Relaxed crystal structures

Al2BiSb (P-4m2), relaxed in r2SCAN+rVV10:
{"group": "P-4m2", "cell": {"a": 4.415, "c": 6.252}, "sites": [["Al", "2g", 0, 0.5, 0.2434], ["Sb", "1a", 0, 0, 0], ["Bi", "1c", 0.5, 0.5, 0.5]]}
